Relaxed structures: In0.125Al0.875As/Al0.25Ga0.75As0.8125Sb0.1875 on In0.6875Ga0.3125P(001)

Each layer is strained to the substrate's lattice, and an alloy is one quasirandom cell.

Bulk In0.125Al0.875As, strained in its (001) plane (In0.125Al0.875As), relaxed in r2SCAN+rVV10:
{"group": "C2", "cell": {"a": 11.488, "b": 11.488, "c": 11.374, "beta": 90.0}, "sites": [["Al", "4c", 0.1232, 0.3749, 0.8729], ["Al", "4c", 0.1233, 0.3751, 0.377], ["Al", "4c", 0.1247, 0.623, 0.6225], ["Al", "4c", 0.1248, 0.1269, 0.1272], ["Al", "4c", 0.1251, 0.1269, 0.6232], ["Al", "4c", 0.1253, 0.623, 0.1271], ["Al", "4c", 0.1269, 0.8748, 0.3771], ["As", "2a", 0, 0.2501, 0], ["As", "2a", 0, 0.738, 0], ["As", "2b", 0, 0.2514, 0.5], ["As", "2b", 0, 0.75, 0.5], ["As", "4c", 0.0008, 0.4992, 0.2521], ["As", "4c", 0.006, 0.006, 0.2576], ["As", "4c", 0.2435, 0.2444, 0.2596], ["As", "4c", 0.244, 0.5062, 0.9924], ["As", "4c", 0.2494, 0.4993, 0.498], ["As", "4c", 0.2499, 0.25, 0.7499], ["In", "4c", 0.1271, 0.8755, 0.8729]]}

Bulk Al0.25Ga0.75As0.8125Sb0.1875, strained in its (001) plane (4 Al, 13 As, 12 Ga and 3 Sb atoms), relaxed in r2SCAN+rVV10:
32
Lattice="8.1232 0 0 0 8.1232 0 0 0 11.4847" pbc="T T T"
Al 0.102 4.063 0.626
Ga 3.981 4.078 0.627
Al 0.015 8.121 0.732
Ga 4.043 8.105 0.723
As 2.047 4.085 2.124
Sb 6.083 4.072 2.131
As 2.04 8.113 2.123
As 6.077 8.105 2.133
Al 2.126 2.021 3.478
Ga 5.993 1.94 3.597
Ga 2.04 6.12 3.565
Ga 6.085 6.174 3.664
Sb 0.028 2.001 5.026
As 4.018 1.993 5.029
As 0.033 6.135 5.023
As 4.03 6.123 5.027
Ga 3.978 4.062 6.384
Ga 0.092 4.157 6.455
Ga 4.037 8.115 6.489
Al 0.006 8.028 6.575
As 2.052 4.077 7.915
Sb 6.079 4.077 7.915
As 2.043 8.107 7.92
As 6.067 8.105 7.932
Ga 2.036 2.011 9.309
Ga 2.053 6.111 9.328
Ga 6.09 1.947 9.406
Ga 6.074 6.174 9.429
As 0.034 1.997 10.766
As 4.032 2.001 10.77
As 0.032 6.125 10.765
As 4.032 6.122 10.771

A superlattice of the two layers (27 Al, 43 As, 17 Ga, 4 In and 5 Sb atoms), relaxed in r2SCAN:
96
Lattice="8.1232 0 0 0 8.1232 0 0 0 34.2927" pbc="T T T"
Al 4.041 4.086 0.66
Al 0.015 4.184 0.748
Al 4.014 8.099 0.689
In 0.055 8.018 0.776
As 6.068 4.196 2.055
As 5.974 8.009 2.135
As 2.052 4.089 2.15
As 2.16 8.115 2.282
Al 2.049 2.064 3.589
In 6.081 2.057 3.554
Al 2.069 6.075 3.624
Al 6.053 6.085 3.607
As 4.066 6.083 5.048
As 8.119 6.095 4.978
As 0.091 2.038 5.053
As 3.975 2.047 5.083
Al 0.013 4.081 6.413
Al 4.054 4.07 6.435
Al 0.014 8.113 6.413
Al 4.051 8.122 6.434
As 6.099 0.008 7.815
As 2.04 4.074 7.814
As 6.09 4.063 7.793
As 2.028 8.122 7.835
Al 2.046 2.049 9.211
Al 6.082 2.051 9.206
Al 2.048 6.085 9.204
Al 6.08 6.082 9.198
As 0.009 5.999 10.537
As 4.066 2.037 10.639
As 0.001 2.134 10.558
As 4.056 6.095 10.617
Al 0.022 4.078 12.035
Al 4.049 4.078 12.037
In 0.008 8.119 12.034
Al 4.058 8.115 12.028
As 6.1 4.158 13.391
As 2.135 0.011 13.53
As 2.034 4.061 13.478
As 5.994 8.04 13.495
Al 2.053 2.031 14.908
In 6.078 2.068 14.948
Al 2.038 6.1 14.883
Al 6.086 6.07 14.914
As 0.016 6.109 16.299
As 4.046 6.087 16.288
As 0.121 2.014 16.401
As 3.949 2.037 16.436
Al 0.124 4.086 17.708
Ga 3.957 4.115 17.732
Al 0.012 8.099 17.778
Ga 4.052 8.072 17.757
As 2.038 4.107 19.226
Sb 6.087 4.077 19.187
As 2.045 8.083 19.165
As 6.077 8.095 19.178
Al 2.126 2.005 20.515
Ga 5.989 1.935 20.635
Ga 2.037 6.129 20.649
Ga 6.087 6.172 20.718
Sb 0.027 1.992 22.06
As 4.015 1.988 22.068
As 0.025 6.137 22.084
As 4.037 6.122 22.086
Ga 3.978 4.056 23.432
Ga 0.089 4.148 23.494
Ga 4.039 8.115 23.535
Al 0.001 8.032 23.618
As 2.046 4.071 24.953
Sb 6.081 4.068 24.96
As 2.038 8.105 24.953
As 6.07 8.102 24.97
Ga 2.03 2.002 26.342
Ga 6.093 1.935 26.442
Ga 2.044 6.111 26.359
Ga 6.076 6.174 26.464
As 0.033 1.985 27.802
As 4.029 1.984 27.787
As 0.032 6.123 27.807
As 4.026 6.13 27.791
Al 0.099 4.052 29.136
Ga 3.982 4.069 29.093
Ga 4.032 8.104 29.242
Al 0.021 8.118 29.262
As 2.067 4.059 30.591
Sb 6.061 4.058 30.611
As 6.07 8.099 30.645
As 2.041 8.111 30.667
Al 2.146 2.043 32.004
Ga 2.053 6.067 32.041
Ga 5.968 1.938 32.095
Ga 6.059 6.153 32.147
As 0.031 6.014 33.441
Sb 0.011 2.106 33.49
As 4.016 6.105 33.536
As 4.025 2.014 33.583
